Relaxed point defects in CdZnGe2O6 (C2/c)

Each is one defect in a periodic cell, named by the atoms that it adds and removes. Nearby atoms may have rearranged, and its site needn't be the most stable one. Unless it was free, the lattice is the bulk crystal's, which may come from another functional.

O in place of one Cd atom (Cd7Ge16O49Zn8, charge -2), loosely relaxed in r2SCAN:
80
Lattice="-8.6511 0 -5.3104 1.345 -9.1872 -5.1666 -1.345 -9.1872 5.1666" pbc="T T T"
O -4.303 -9.646 -8.152
O -7.006 -9.99 -7.197
O -6.631 -7.107 -6.88
Ge -5.328 -10.069 -6.736
Zn -8.258 -8.237 -6.671
Cd -8.268 -11.808 -6.582
Cd -8.301 -2.674 -6.597
Cd -3.332 -7.217 -6.509
Ge -6.263 -5.513 -6.39
O -4.739 -11.544 -6.022
O -4.579 -5.308 -5.899
O -4.903 -8.825 -5.49
O -7.332 -14.202 -5.04
O -7.329 -5.057 -4.985
O -2.303 -9.651 -4.89
O -7.695 -17.667 -4.656
O -7.715 -8.433 -4.627
O -2.701 -12.998 -4.523
O -7.529 -11.463 -4.488
O -7.546 -2.267 -4.543
O -2.728 -6.931 -4.415
Ge -6.03 -8.293 -4.184
Ge -6.059 -17.482 -4.14
Ge -1.021 -12.903 -4.026
Cd -4.024 -11.111 -3.959
Zn -8.969 -10.046 -4.032
Zn -3.965 -14.629 -3.922
Zn 1.007 -9.964 -3.869
Zn -4.005 -5.417 -3.933
Ge -6.977 -12.968 -3.802
Ge -6.943 -3.727 -3.826
Ge -1.921 -8.3 -3.715
O -5.395 -16.05 -3.407
O -5.476 -6.831 -3.425
O -5.28 -13.009 -3.332
O -0.41 -11.439 -3.333
O -5.26 -3.802 -3.33
O -0.292 -8.522 -3.193
O -5.642 -9.604 -2.971
O -0.648 -4.962 -2.865
O -0.64 -14.209 -2.832
O -7.985 -13.34 -2.356
O -7.968 -4.123 -2.402
O -2.995 -8.696 -2.292
O -3.371 -14.544 -1.958
O -8.351 -9.983 -2.046
O -8.184 -6.909 -1.979
O -3.382 -5.378 -1.955
O -3.267 -11.464 -1.913
O -3.218 -2.375 -1.85
Ge -6.67 -10.027 -1.558
Ge -1.685 -5.423 -1.502
O -1.153 -16.409 -1.38
Ge -1.703 -14.596 -1.396
Zn -4.652 -12.919 -1.361
Zn -9.527 -8.389 -1.404
Cd -4.644 -7.252 -1.366
Zn -4.652 -3.77 -1.341
Ge -7.611 -5.452 -1.22
Ge -2.613 -10.043 -1.148
Ge -2.623 -0.903 -1.134
O -6.072 -11.477 -0.815
O -1.07 -6.878 -0.774
O -0.936 -9.969 -0.673
O -5.922 -5.391 -0.739
O -0.939 -0.831 -0.686
O -1.365 -13.096 -0.414
O -6.322 -8.684 -0.391
O -1.333 -4.13 -0.278
O -1.488 -15.743 0.003
O -3.67 -9.65 0.264
O -4.027 -12.98 0.62
O -3.882 -6.874 0.722
Ge -2.333 -12.879 1.091
Cd -5.303 -11.117 1.249
Cd -0.357 -6.553 1.301
Ge -3.293 -8.332 1.469
O -1.775 -11.408 1.842
O -1.59 -8.451 1.852
O -4.414 -8.843 2.79

O in place of one Cd atom (Cd7Ge16O49Zn8, charge -4), loosely relaxed in r2SCAN:
80
Lattice="-8.6511 0 -5.3104 1.345 -9.1872 -5.1666 -1.345 -9.1872 5.1666" pbc="T T T"
O -4.337 -9.678 -8.178
O -7.033 -10.047 -7.226
O -6.676 -7.061 -6.959
Ge -5.362 -10.076 -6.744
Zn -8.275 -8.262 -6.649
Cd -3.304 -7.134 -6.422
Ge -6.277 -5.485 -6.442
O -4.7 -11.503 -5.99
O -4.611 -5.25 -5.911
O -4.948 -8.793 -5.553
O -1.31 -6.715 -5.144
O -7.225 -14.261 -5.015
O -7.342 -4.998 -5.049
O -2.268 -9.531 -4.884
O -7.687 -17.663 -4.704
O -7.626 -8.438 -4.65
O -7.494 -11.514 -4.622
O -7.568 -2.262 -4.55
O -2.703 -12.93 -4.535
Ge -5.953 -8.189 -4.172
Ge -6.056 -17.483 -4.134
Zn -8.869 -10.15 -4.096
O -3.477 -7.223 -4.134
Zn -3.912 -14.643 -3.959
Ge -1.038 -12.886 -3.982
Cd -3.912 -11.007 -3.925
Zn 0.949 -9.889 -3.856
Ge -1.881 -8.003 -3.866
Cd -8.991 -6.609 -3.908
Zn -4.076 -5.362 -3.904
Ge -6.921 -3.711 -3.855
Ge -6.919 -12.959 -3.84
O -5.369 -16.071 -3.378
O -0.427 -11.372 -3.388
O -5.243 -12.918 -3.337
O -5.792 -6.679 -3.298
O -5.237 -3.733 -3.343
O -0.295 -8.389 -3.199
O -5.552 -9.516 -2.951
O -0.643 -5.115 -2.757
O -0.655 -14.08 -2.73
O -7.964 -13.307 -2.415
O -7.905 -4.162 -2.413
O -2.827 -8.606 -2.221
O -3.39 -14.446 -2.061
O -8.272 -10.045 -2.067
O -1.104 -16.407 -1.952
O -8.223 -6.94 -1.899
O -3.368 -5.336 -1.909
O -3.208 -11.406 -1.847
O -3.188 -2.342 -1.823
Ge -6.6 -9.996 -1.557
Zn -9.577 -8.431 -1.474
Zn -4.586 -12.887 -1.369
Cd -4.529 -7.292 -1.41
Ge -1.697 -5.452 -1.378
Ge -1.829 -14.919 -1.339
Cd 0.277 -11.97 -1.343
Zn -4.634 -3.719 -1.337
Cd 0.333 -2.661 -1.289
Ge -7.539 -5.492 -1.233
Ge -2.552 -9.955 -1.097
Ge -2.639 -0.839 -1.124
O -5.977 -11.427 -0.791
O -0.847 -10.068 -0.719
O -5.86 -5.398 -0.736
O -0.931 -0.783 -0.719
O -1.059 -6.886 -0.631
O -6.304 -8.65 -0.387
O -1.273 -13.531 -0.285
O -1.342 -4.1 -0.243
O -3.58 -9.549 0.328
O -3.994 -13.043 0.647
O -3.788 -6.839 0.705
Ge -2.293 -13.106 1.124
Cd -5.136 -11.032 1.246
Ge -3.126 -8.188 1.631
O -1.429 -8.696 1.725
O -1.685 -11.611 1.789
O -4.427 -8.864 2.737

O in place of one Cd atom (Cd7Ge16O49Zn8, charge -1, atomic moments summing to 0.9 μB), loosely relaxed in r2SCAN:
80
Lattice="-8.6511 0 -5.3104 1.345 -9.1872 -5.1666 -1.345 -9.1872 5.1666" pbc="T T T"
Zn -7.614 -9.965 -9.181
O -4.259 -9.624 -8.152
O -6.985 -9.978 -7.201
O -6.627 -7.107 -6.853
Ge -5.306 -10.082 -6.757
Zn -8.25 -8.234 -6.662
Cd -8.242 -11.778 -6.595
Cd -8.288 -2.666 -6.596
Cd -3.399 -7.235 -6.518
Ge -6.267 -5.506 -6.382
O -4.737 -11.565 -6.052
O -4.574 -5.308 -5.899
O -4.892 -8.841 -5.504
O -7.341 -14.23 -5.028
O -7.335 -5.048 -4.984
O -2.316 -9.71 -4.866
O -7.691 -17.662 -4.657
O -2.698 -12.983 -4.564
O -7.712 -8.466 -4.619
O -7.522 -11.473 -4.495
O -7.52 -2.257 -4.538
O -2.645 -6.976 -4.426
Ge -6.044 -17.48 -4.156
Ge -6.02 -8.323 -4.201
Ge -1.003 -12.864 -4.124
Zn -4.004 -14.617 -3.976
Cd -4.041 -11.138 -3.958
Zn -8.959 -10.058 -4.024
Cd -8.948 -6.567 -4.039
Zn -3.989 -5.437 -3.95
Ge -6.986 -12.981 -3.809
Ge -6.944 -3.726 -3.816
Ge -1.944 -8.392 -3.668
O -5.451 -6.855 -3.464
O -5.395 -16.039 -3.435
O -0.391 -11.445 -3.353
O -5.286 -13.025 -3.342
O -5.255 -3.824 -3.35
O -0.311 -8.593 -3.147
O -0.637 -14.212 -2.963
O -5.634 -9.628 -2.982
O -0.63 -5.007 -2.886
O -7.985 -13.34 -2.354
O -7.99 -4.134 -2.41
O -3.037 -8.736 -2.261
O -8.351 -9.989 -2.051
O -3.391 -14.553 -1.982
O -8.229 -6.914 -1.972
O -3.376 -5.377 -1.979
O -3.255 -11.507 -1.887
O -3.216 -2.309 -1.888
Ge -1.719 -14.437 -1.564
Ge -6.67 -10.033 -1.572
Ge -1.679 -5.443 -1.526
Zn -4.701 -12.918 -1.366
Zn -9.521 -8.414 -1.4
Cd -4.661 -7.247 -1.383
Zn -4.644 -3.759 -1.374
Ge -7.632 -5.458 -1.224
Ge -2.637 -10.077 -1.108
Ge -2.62 -0.864 -1.131
O -1.062 -16.046 -0.979
O -6.084 -11.486 -0.829
O -1.095 -6.895 -0.766
O -5.934 -5.393 -0.781
O -0.93 -0.771 -0.692
O -0.961 -9.993 -0.637
O -1.302 -13.171 -0.394
O -6.317 -8.686 -0.413
O -1.318 -4.097 -0.362
O -1.768 -15.807 0.198
O -3.674 -9.668 0.325
O -4.004 -13.011 0.598
O -3.891 -6.863 0.701
Ge -2.324 -12.91 1.099
Cd -5.314 -11.149 1.223
Ge -3.298 -8.305 1.468
O -1.756 -11.436 1.828
O -1.617 -8.379 1.961
O -4.33 -8.67 2.912

O in place of one Cd atom (Cd7Ge16O49Zn8, charge -3, atomic moments summing to 0.9 μB), loosely relaxed in r2SCAN:
80
Lattice="-8.6511 0 -5.3104 1.345 -9.1872 -5.1666 -1.345 -9.1872 5.1666" pbc="T T T"
Zn -7.644 -9.911 -9.167
O -4.33 -9.643 -8.161
O -7.007 -10.022 -7.192
O -6.661 -7.074 -6.901
Ge -5.334 -10.047 -6.72
Zn -8.26 -8.262 -6.627
Cd -3.325 -7.155 -6.47
Ge -6.279 -5.49 -6.395
O -4.695 -11.485 -5.974
O -4.607 -5.263 -5.886
O -4.903 -8.771 -5.502
O -7.267 -14.282 -5.003
O -7.329 -5.024 -4.979
O -2.278 -9.564 -4.884
O -7.686 -17.643 -4.709
O -7.529 -11.532 -4.596
O -7.663 -8.441 -4.634
O -2.709 -12.934 -4.521
O -7.572 -2.251 -4.547
Ge -5.997 -8.251 -4.16
O -3.115 -6.968 -4.196
Ge -6.058 -17.469 -4.14
Zn -8.898 -10.148 -4.088
Zn -3.953 -14.613 -3.951
Ge -1.031 -12.865 -4.021
Cd -3.944 -11.039 -3.909
Zn -4.089 -5.29 -3.879
Ge -6.961 -12.984 -3.819
Ge -1.817 -8.126 -3.822
Ge -6.941 -3.691 -3.823
O -5.382 -16.049 -3.393
O -0.408 -11.373 -3.393
O -5.278 -12.945 -3.326
O -5.578 -6.776 -3.338
O -5.257 -3.708 -3.317
O -0.233 -8.432 -3.174
O -5.599 -9.58 -2.958
O -0.654 -14.078 -2.776
O -0.697 -5.149 -2.831
O -7.993 -13.327 -2.379
O -7.932 -4.127 -2.383
O -2.873 -8.653 -2.312
O -8.298 -10.04 -2.06
O -3.421 -14.451 -2.03
O -8.186 -6.924 -1.957
O -1.096 -16.392 -1.911
O -3.403 -5.328 -1.883
O -3.219 -11.429 -1.844
O -3.18 -2.355 -1.816
Ge -6.629 -10.014 -1.541
Zn -9.551 -8.417 -1.477
Ge -1.801 -14.84 -1.444
Zn -4.632 -12.88 -1.354
Ge -1.717 -5.453 -1.416
Cd 0.298 -11.924 -1.34
Cd -4.539 -7.287 -1.345
Zn -4.646 -3.71 -1.32
Cd 0.326 -2.653 -1.284
Ge -7.571 -5.476 -1.219
Ge -2.567 -9.965 -1.127
Ge -2.627 -0.851 -1.126
O -6.008 -11.436 -0.761
O -0.87 -10.051 -0.721
O -1.091 -6.896 -0.673
O -5.888 -5.39 -0.739
O -0.927 -0.769 -0.715
O -6.31 -8.655 -0.39
O -1.298 -13.538 -0.291
O -1.328 -4.112 -0.268
O -2.552 -16.163 -0.156
O -3.595 -9.51 0.279
O -4.008 -13.002 0.641
O -3.806 -6.817 0.745
Ge -2.312 -13.068 1.114
Cd -5.15 -11.005 1.261
Cd -0.368 -6.577 1.364
Ge -3.145 -8.2 1.611
O -1.443 -8.661 1.73
O -1.695 -11.59 1.793
O -4.418 -8.893 2.719

O in place of one Zn atom (Cd8Ge16O49Zn7, charge -2), loosely relaxed in r2SCAN:
80
Lattice="-8.6511 0 -5.3104 1.345 -9.1872 -5.1666 -1.345 -9.1872 5.1666" pbc="T T T"
O -4.294 -9.705 -8.177
O -7.015 -9.983 -7.214
O -6.871 -6.951 -7.084
Ge -5.338 -10.08 -6.749
Cd -3.276 -7.268 -6.541
Cd -8.353 -11.748 -6.438
Ge -6.282 -5.485 -6.377
O -4.71 -11.537 -6.043
O -4.592 -5.411 -5.932
O -4.925 -8.762 -5.578
O -7.305 -14.292 -4.95
O -7.315 -5.046 -4.967
O -2.3 -9.693 -4.927
O -7.644 -8.244 -4.686
O -7.692 -17.602 -4.568
O -2.664 -13.019 -4.553
O -7.57 -2.27 -4.577
O -7.325 -11.465 -4.529
O -2.545 -6.913 -4.492
Ge -5.993 -17.538 -4.159
Ge -6.005 -8.312 -4.19
Ge -0.985 -12.899 -4.061
Zn -3.923 -14.67 -3.95
Cd -4.04 -11.176 -3.981
Cd -8.883 -6.513 -4.004
Zn -3.966 -5.477 -3.963
Cd -8.966 -15.75 -3.928
Zn 0.99 -10.061 -3.857
Ge -6.903 -12.948 -3.794
Ge -6.967 -3.7 -3.808
Ge -1.942 -8.362 -3.747
O -5.368 -6.861 -3.455
O -5.392 -16.088 -3.416
O -5.28 -3.816 -3.35
O -5.22 -13.113 -3.32
O -0.394 -11.46 -3.306
O -0.272 -8.432 -3.229
O -5.618 -9.617 -2.989
O -0.615 -14.211 -2.877
O -0.68 -5.15 -2.945
O -7.994 -13.355 -2.404
O -3.036 -8.743 -2.37
O -7.988 -4.107 -2.376
O -3.324 -14.625 -1.989
O -3.257 -11.565 -1.962
O -8.368 -9.887 -1.963
O -3.367 -5.368 -1.987
O -8.093 -6.919 -1.916
O -3.264 -2.353 -1.895
Cd -9.574 -11.708 -1.578
Ge -6.694 -10.049 -1.605
Ge -1.648 -14.653 -1.47
Ge -1.688 -5.452 -1.48
Zn -4.642 -12.972 -1.392
Zn -9.529 -8.358 -1.353
Cd -4.682 -7.261 -1.411
Zn -4.629 -3.773 -1.369
Ge -2.678 -10.105 -1.208
Zn 0.234 -8.426 -1.195
Ge -7.591 -5.43 -1.201
Ge -2.606 -0.912 -1.189
O -6.11 -11.538 -0.906
O -1.007 -10.002 -0.828
O -1.11 -6.898 -0.733
O -5.904 -5.342 -0.74
O -0.948 -0.768 -0.665
O -1.084 -16.046 -0.615
O -6.301 -8.73 -0.403
O -1.352 -13.273 -0.329
O -1.307 -4.103 -0.334
O -3.845 -9.713 0.118
O -4.089 -13.095 0.555
O -3.933 -6.935 0.621
Ge -2.418 -12.966 1.097
Cd -5.32 -11.196 1.177
O -1.614 -8.908 1.314
Ge -3.336 -8.412 1.323
O -2.024 -11.51 1.888
O -1.816 -7.736 2.344
O -4.344 -8.803 2.773

O in place of one Zn atom (Cd8Ge16O49Zn7, charge -4), loosely relaxed in r2SCAN:
80
Lattice="-8.6511 0 -5.3104 1.345 -9.1872 -5.1666 -1.345 -9.1872 5.1666" pbc="T T T"
O -4.334 -9.656 -8.176
O -7.022 -9.937 -7.242
O -6.914 -6.858 -7.129
Ge -5.349 -10.08 -6.745
Cd -3.316 -7.294 -6.532
Ge -6.341 -14.544 -6.339
Cd -8.326 -11.627 -6.269
Ge -6.282 -5.473 -6.286
O -4.594 -11.51 -6.164
O -4.588 -5.495 -5.85
O -4.953 -8.773 -5.545
O -7.384 -14.218 -4.915
O -2.302 -9.658 -4.896
O -7.313 -5.133 -4.838
O -6.712 -11.34 -4.656
O -7.622 -8.229 -4.695
O -7.736 -17.585 -4.641
O -7.584 -2.299 -4.633
O -2.726 -12.998 -4.516
O -2.48 -6.873 -4.517
Ge -6.059 -17.509 -4.145
Ge -1.024 -12.874 -4.096
Ge -5.998 -8.298 -4.131
Cd -4.35 -11.287 -3.986
Zn -3.877 -5.43 -3.964
Zn -4.115 -14.611 -3.924
Zn 1.011 -10.11 -3.885
Ge -1.924 -8.326 -3.756
Ge -6.954 -3.686 -3.804
Ge -7.192 -12.775 -3.743
O -5.504 -16.059 -3.377
O -5.321 -6.857 -3.417
O -5.253 -3.807 -3.375
O -0.394 -11.482 -3.275
O -0.244 -8.403 -3.264
O -5.439 -13.158 -3.204
O -0.664 -14.314 -3.052
O -0.603 -5.022 -2.98
O -5.589 -9.524 -2.863
O -2.999 -8.627 -2.363
O -7.994 -4.017 -2.346
O -7.877 -13.182 -2.059
O -3.399 -14.669 -2.039
O -3.344 -11.429 -1.994
O -8.311 -9.873 -1.955
O -3.348 -5.341 -1.993
O -8.221 -6.829 -1.922
O -3.342 -2.356 -1.728
Ge -1.702 -14.658 -1.61
Ge -1.642 -5.36 -1.557
Ge -6.657 -10.012 -1.486
Zn -9.612 -8.341 -1.489
Zn -4.668 -12.974 -1.357
Cd -4.657 -7.223 -1.356
Zn -4.662 -3.813 -1.364
Ge -2.666 -10.015 -1.244
Zn 0.295 -8.343 -1.249
Ge -2.631 -0.901 -1.154
O -1.078 -16.051 -0.773
O -1.009 -9.877 -0.784
O -1.109 -6.837 -0.814
O -1.439 -13.184 -0.664
O -5.981 -11.421 -0.728
O -5.981 -5.337 -0.734
O -0.954 -0.754 -0.671
O -6.33 -8.618 -0.375
O -1.324 -4.028 -0.38
O -3.745 -9.499 0.114
O -3.89 -13.162 0.481
O -4.006 -6.848 0.709
Ge -2.14 -12.768 1.008
Cd -0.342 -15.72 1.287
O -0.339 -12.257 1.298
Cd -4.971 -11.282 1.261
Cd -0.34 -6.581 1.286
Ge -3.327 -8.299 1.403
O -2.613 -11.304 1.876
O -1.702 -8.232 1.963
O -4.377 -8.787 2.808
Cd -1.001 -11.621 3.519

O in place of one Zn atom (Cd8Ge16O49Zn7, charge -1, atomic moments summing to 0.9 μB), loosely relaxed in r2SCAN:
80
Lattice="-8.6511 0 -5.3104 1.345 -9.1872 -5.1666 -1.345 -9.1872 5.1666" pbc="T T T"
O -4.284 -9.693 -8.168
O -7.024 -9.966 -7.205
O -6.879 -6.925 -7.094
Ge -5.341 -10.077 -6.751
Cd -3.3 -7.261 -6.525
Ge -6.278 -5.465 -6.383
O -4.721 -11.54 -6.051
O -4.59 -5.398 -5.934
O -4.935 -8.76 -5.578
O -7.307 -5.013 -4.975
O -7.303 -14.297 -4.932
O -2.305 -9.69 -4.925
O -7.666 -8.249 -4.674
O -2.663 -13.026 -4.552
O -7.56 -2.248 -4.558
O -7.688 -17.583 -4.544
O -7.349 -11.456 -4.519
O -2.513 -6.891 -4.5
Ge -6.018 -8.316 -4.191
Ge -5.984 -17.526 -4.149
Ge -0.985 -12.913 -4.054
Cd -8.989 -15.737 -3.951
Cd -4.048 -11.178 -3.99
Cd -8.816 -6.446 -4.017
Zn -3.967 -5.475 -3.964
Zn -3.932 -14.662 -3.949
Ge -6.909 -12.937 -3.791
Zn 0.987 -10.071 -3.843
Ge -1.943 -8.352 -3.754
Ge -6.963 -3.683 -3.794
O -5.38 -6.858 -3.471
O -5.362 -16.085 -3.411
O -5.222 -13.099 -3.321
O -0.403 -11.481 -3.267
O -5.279 -3.83 -3.336
O -0.274 -8.426 -3.23
O -5.63 -9.619 -2.99
O -0.614 -14.278 -2.919
O -0.669 -5.128 -2.929
O -7.995 -13.331 -2.397
O -3.05 -8.733 -2.386
O -7.999 -4.104 -2.376
O -3.319 -14.639 -1.993
O -3.239 -11.578 -1.969
O -3.362 -5.374 -1.988
O -8.389 -9.861 -1.94
O -8.139 -6.891 -1.926
O -3.257 -2.353 -1.902
Cd -9.564 -11.712 -1.56
Ge -6.706 -10.035 -1.602
Ge -1.642 -14.678 -1.494
Ge -1.687 -5.449 -1.47
Zn -4.663 -12.967 -1.394
Cd -4.695 -7.24 -1.425
Zn -4.628 -3.774 -1.363
Zn -9.518 -8.324 -1.304
Ge -2.699 -10.098 -1.243
Zn 0.28 -8.382 -1.216
Ge -7.601 -5.418 -1.193
Ge -2.604 -0.925 -1.171
Cd 0.282 -11.715 -1.103
O -6.118 -11.522 -0.904
O -1.039 -9.933 -0.779
O -1.029 -16.103 -0.705
O -1.112 -6.893 -0.701
O -5.91 -5.351 -0.738
O -0.942 -0.768 -0.658
O -6.307 -8.705 -0.41
O -1.332 -13.328 -0.321
O -1.305 -4.089 -0.333
O -3.861 -9.733 0.101
O -4.084 -13.086 0.547
O -3.89 -6.94 0.614
Ge -2.416 -12.969 1.084
Cd -5.353 -11.218 1.182
Ge -3.408 -8.449 1.299
O -1.643 -9.117 1.391
O -1.997 -11.507 1.874
O -1.711 -7.902 2.206
O -4.31 -8.791 2.798

O in place of one Zn atom (Cd8Ge16O49Zn7, charge -3, atomic moments summing to 0.9 μB), loosely relaxed in r2SCAN:
80
Lattice="-8.6511 0 -5.3104 1.345 -9.1872 -5.1666 -1.345 -9.1872 5.1666" pbc="T T T"
O -4.313 -9.664 -8.175
O -7.028 -9.946 -7.257
O -6.886 -6.89 -7.126
Ge -5.355 -10.047 -6.762
Cd -3.307 -7.272 -6.518
Ge -6.338 -14.575 -6.352
Ge -6.281 -5.506 -6.269
O -4.768 -11.518 -6.045
O -4.58 -5.463 -5.848
O -4.947 -8.758 -5.556
O -7.377 -14.277 -4.911
O -2.333 -9.641 -4.865
O -6.845 -11.417 -4.794
O -7.312 -5.151 -4.828
O -7.622 -8.247 -4.691
O -7.711 -17.597 -4.647
O -7.591 -2.309 -4.626
O -2.73 -12.992 -4.528
O -2.478 -6.854 -4.491
Ge -6.032 -17.508 -4.157
Ge -1.017 -12.898 -4.132
Ge -5.994 -8.292 -4.138
O -8.89 -12.194 -4.036
Zn -3.869 -5.401 -3.968
Zn -4.111 -14.607 -3.929
Cd -4.153 -11.209 -3.945
Zn 1.014 -10.086 -3.905
Ge -6.971 -3.698 -3.796
Ge -7.193 -12.873 -3.738
Ge -1.94 -8.309 -3.72
O -5.488 -16.055 -3.38
O -5.313 -6.861 -3.418
O -5.428 -13.059 -3.257
O -0.42 -11.478 -3.337
O -0.257 -8.414 -3.254
O -5.274 -3.786 -3.338
O -0.667 -14.311 -3.05
O -0.551 -5.009 -3
O -5.62 -9.599 -2.937
O -3.03 -8.635 -2.334
O -8.017 -4.041 -2.346
O -7.889 -13.229 -2.076
O -3.41 -14.626 -2.043
O -3.34 -5.297 -2.004
O -3.304 -11.433 -1.928
O -8.306 -9.881 -1.943
O -8.206 -6.857 -1.937
O -3.421 -2.292 -1.714
Ge -1.712 -14.664 -1.613
Ge -1.629 -5.353 -1.592
Ge -6.644 -10.01 -1.498
Zn -9.61 -8.358 -1.504
Zn -4.683 -12.948 -1.355
Cd -4.64 -7.179 -1.355
Zn -4.706 -3.774 -1.344
Ge -2.662 -9.995 -1.188
Zn 0.295 -8.36 -1.231
Cd 0.253 -11.687 -1.137
Ge -2.652 -0.869 -1.126
O -1.096 -16.057 -0.779
O -0.989 -9.888 -0.783
O -1.108 -6.832 -0.846
O -5.988 -11.426 -0.733
O -5.984 -5.32 -0.732
O -0.969 -0.745 -0.668
O -1.41 -13.207 -0.628
O -6.292 -8.619 -0.387
O -1.315 -4.029 -0.405
O -3.727 -9.533 0.187
O -3.887 -13.135 0.486
O -3.997 -6.837 0.712
Ge -2.133 -12.771 1.003
Cd -0.348 -15.762 1.288
Cd -4.99 -11.275 1.27
Cd -0.348 -6.589 1.271
Ge -3.333 -8.281 1.43
O -2.549 -11.354 1.942
O -1.698 -8.231 1.96
O -4.385 -8.755 2.835
Cd -0.975 -11.634 3.567

O in place of one Zn atom (Cd8Ge16O49Zn7, charge +1, atomic moments summing to 0.9 μB), loosely relaxed in r2SCAN:
80
Lattice="-8.6511 0 -5.3104 1.345 -9.1872 -5.1666 -1.345 -9.1872 5.1666" pbc="T T T"
Zn -7.627 -10.02 -9.178
O -4.31 -9.643 -8.173
O -7.043 -9.912 -7.195
O -6.789 -6.84 -7.228
Ge -5.345 -10.027 -6.757
Cd -8.149 -11.879 -6.654
Zn -8.147 -8.19 -6.617
Cd -8.247 -2.604 -6.564
Cd -3.335 -7.212 -6.497
Ge -6.267 -5.403 -6.413
O -4.77 -11.522 -6.064
O -4.59 -5.356 -5.909
O -4.936 -8.729 -5.566
O -7.315 -14.301 -4.972
O -7.33 -5.031 -5.014
O -2.319 -9.682 -4.805
O -7.699 -17.617 -4.658
O -7.354 -11.495 -4.654
O -7.66 -8.283 -4.726
O -2.687 -12.955 -4.564
O -7.541 -2.264 -4.454
O -2.513 -6.866 -4.401
Ge -6.013 -17.496 -4.183
Ge -6.024 -8.31 -4.17
Cd -8.962 -15.769 -4.08
Ge -1.003 -12.869 -4.094
Cd -4.046 -11.149 -3.982
Cd -8.97 -6.594 -4.016
Zn -3.989 -14.625 -3.938
Zn -4.006 -5.464 -3.931
Ge -6.908 -12.962 -3.828
Ge -6.948 -3.75 -3.792
Ge -1.94 -8.329 -3.66
O -5.415 -16.051 -3.429
O -5.388 -6.87 -3.421
O -5.235 -13.046 -3.328
O -0.416 -11.438 -3.29
O -5.262 -3.849 -3.329
O -0.257 -8.425 -3.183
O -0.623 -14.252 -2.985
O -5.639 -9.641 -2.995
O -0.584 -4.91 -2.896
O -7.973 -13.23 -2.4
O -7.998 -4.205 -2.401
O -2.934 -8.689 -2.176
O -3.349 -14.573 -1.97
O -8.395 -10.023 -1.991
O -8.158 -6.987 -1.953
O -3.35 -5.334 -1.98
O -3.291 -11.524 -1.892
O -3.225 -2.296 -1.899
Ge -1.649 -14.692 -1.579
Ge -6.713 -10.055 -1.593
Zn -9.597 -8.431 -1.501
Ge -1.668 -5.395 -1.503
Zn -4.711 -12.956 -1.374
Cd -4.691 -7.199 -1.363
Zn -4.637 -3.74 -1.365
Ge -7.606 -5.521 -1.219
Ge -2.861 -10.083 -1.075
Ge -2.66 -0.854 -1.102
O -6.063 -11.495 -0.85
O -1.068 -16.121 -0.79
O -1.031 -6.855 -0.823
O -5.931 -5.341 -0.742
O -0.963 -0.823 -0.67
O -1.268 -13.329 -0.404
O -1.123 -10.358 -0.437
O -6.302 -8.72 -0.42
O -1.306 -4.032 -0.364
O -3.744 -9.656 0.395
O -4.072 -12.999 0.585
O -3.951 -6.842 0.686
Ge -2.386 -13.028 0.928
O -0.941 -10.473 0.994
Cd -5.427 -11.138 1.238
Ge -3.386 -8.252 1.516
O -1.909 -11.361 1.625
O -1.719 -8.246 1.972
O -4.41 -8.68 2.939

O in place of one Ge atom (Cd8Ge15O49Zn8, charge -2), loosely relaxed in r2SCAN:
80
Lattice="-8.6511 0 -5.3104 1.345 -9.1872 -5.1666 -1.345 -9.1872 5.1666" pbc="T T T"
Zn -7.575 -9.957 -9.16
O -3.825 -9.724 -7.748
O -6.934 -9.989 -7.242
O -7.054 -6.893 -7.034
Ge -5.215 -10.098 -6.786
Cd -3.447 -7.422 -6.764
Cd -8.235 -11.838 -6.598
Cd -8.235 -2.6 -6.566
Ge -6.282 -5.49 -6.393
O -4.859 -11.623 -5.954
O -4.597 -5.441 -5.938
O -4.992 -8.735 -5.586
O -7.407 -14.132 -5.075
O -7.313 -5.011 -4.983
O -2.293 -9.745 -4.886
O -7.728 -17.347 -4.558
O -2.689 -13.006 -4.572
O -7.721 -8.414 -4.637
O -2.608 -6.946 -4.585
O -7.595 -11.452 -4.511
O -7.499 -2.231 -4.496
Ge -6.024 -8.367 -4.186
Ge -1.009 -12.91 -4.081
Zn -4.017 -14.66 -3.968
Cd -4.009 -11.177 -3.957
Zn -8.972 -10.015 -3.987
Cd -8.945 -6.523 -4.044
Zn -3.985 -5.502 -3.975
O -6.436 -17.303 -3.829
Ge -6.969 -12.91 -3.811
Ge -1.98 -8.348 -3.775
Ge -6.925 -3.712 -3.789
O -5.986 -15.944 -3.475
O -5.452 -6.892 -3.457
O -5.291 -13.086 -3.335
O -0.378 -11.472 -3.343
O -0.304 -8.401 -3.254
O -5.241 -3.819 -3.334
O -5.686 -9.794 -3.144
O -0.683 -14.251 -2.909
O -0.73 -5.073 -2.943
O -8.031 -13.375 -2.429
O -7.992 -4.164 -2.415
O -3.007 -8.744 -2.334
O -3.436 -14.633 -2.006
O -8.329 -9.93 -2.02
O -8.183 -6.909 -1.997
O -3.412 -5.412 -1.985
O -3.254 -11.514 -1.88
O -3.073 -2.383 -1.904
Ge -6.607 -10.022 -1.57
Ge -1.746 -14.67 -1.503
Ge -1.732 -5.477 -1.495
Zn -9.544 -8.305 -1.401
Zn -4.635 -3.677 -1.39
Zn -4.703 -12.957 -1.349
Zn 0.322 -8.39 -1.287
Cd -4.74 -7.266 -1.35
Ge -2.617 -10.065 -1.155
Ge -7.626 -5.477 -1.199
Ge -2.584 -0.895 -1.154
O -6.184 -11.611 -0.923
O -1.053 -16.068 -0.752
O -0.921 -9.996 -0.703
O -1.172 -6.94 -0.747
O -5.946 -5.362 -0.728
O -0.894 -0.762 -0.631
O -5.974 -8.824 -0.508
O -1.418 -13.298 -0.357
O -1.306 -4.157 -0.323
O -3.526 -9.727 0.361
O -4.104 -12.959 0.615
O -3.923 -6.875 0.747
Ge -2.422 -12.878 1.09
Cd -5.466 -10.978 1.145
Cd -0.37 -15.64 1.342
Ge -3.249 -8.314 1.451
O -1.713 -11.487 1.85
O -1.557 -8.375 1.915
O -4.18 -8.648 2.945
